Relaxed point defects in FeNiGa (P-3m1)

Each is one defect in a periodic cell, named by the atoms that it adds and removes. Nearby atoms may have rearranged, and its site needn't be the most stable one. Unless it was free, the lattice is the bulk crystal's, which may come from another functional.

One Fe vacancy (Fe23Ga24Ni24, net moment 67.7 μB), relaxed in r2SCAN:
71
Lattice="8.1201 0 -4.997 -4.0601 7.0323 -4.997 4.0601 7.0323 4.997" pbc="T T T"
Fe 4.06 7.032 -7.481
Ni 2.036 5.857 -6.678
Ni 6.09 5.867 -6.678
Ni 4.054 9.373 -6.678
Ga 4.069 4.673 -5.911
Ga 2.012 8.204 -5.911
Ga 6.099 8.22 -5.911
Fe 2.03 3.516 -4.997
Fe 6.103 3.492 -4.995
Fe -0.028 7.033 -4.995
Fe 4.06 7.032 -5.027
Fe 6.105 10.572 -4.995
Ga 4.057 2.339 -4.053
Ga 8.118 2.259 -4.126
Ga 6.089 5.849 -4.081
Ga -2.103 5.904 -4.126
Ga 2.021 5.867 -4.081
Ga -0.003 9.382 -4.053
Ga 4.071 9.381 -4.081
Ga 8.126 9.376 -4.053
Ga 6.165 12.934 -4.126
Ni -0.024 4.711 -3.378
Ni 4.052 4.691 -3.356
Ni 8.113 4.656 -3.378
Ni 2.037 8.209 -3.356
Ni 6.091 8.196 -3.356
Ni 4.092 11.73 -3.378
Ni 6.088 1.172 -3.327
Ni -2.029 8.206 -3.327
Ni 8.122 11.719 -3.327
Fe 4.06 0 -2.498
Fe -2.03 3.516 -2.498
Fe 2.021 3.525 -2.498
Fe 6.078 3.513 -2.499
Fe 0.003 7.045 -2.499
Fe 4.06 7.032 -2.498
Fe 8.117 7.02 -2.498
Fe 6.099 10.539 -2.499
Fe 2.042 10.552 -2.498
Ni -0.001 2.346 -1.67
Ni 10.149 5.858 -1.67
Ni 2.032 12.893 -1.67
Ni 4.029 2.334 -1.619
Ni 2.029 5.869 -1.641
Ni 6.083 5.855 -1.641
Ni 0.007 9.409 -1.619
Ni 4.068 9.373 -1.641
Ni 8.144 9.354 -1.619
Ga 1.955 1.131 -0.871
Ga -0.006 4.688 -0.944
Ga 4.049 4.683 -0.915
Ga 8.123 4.683 -0.944
Ga 2.031 8.216 -0.915
Ga 6.1 8.197 -0.915
Ga 10.223 8.16 -0.871
Ga 4.063 11.726 -0.944
Ga 0.002 11.806 -0.871
Fe 2.015 3.493 -0.002
Fe 6.09 3.516 0
Fe 0 7.032 0
Fe 4.06 7.032 0.03
Fe 8.148 7.031 -0.002
Fe 2.017 10.573 -0.002
Ga 2.021 5.845 0.914
Ga 6.108 5.86 0.914
Ga 4.051 9.392 0.914
Ni 4.066 4.691 1.681
Ni 2.03 8.198 1.681
Ni 6.085 8.208 1.681
Fe 2.03 3.516 2.498
Fe 4.06 7.032 2.484
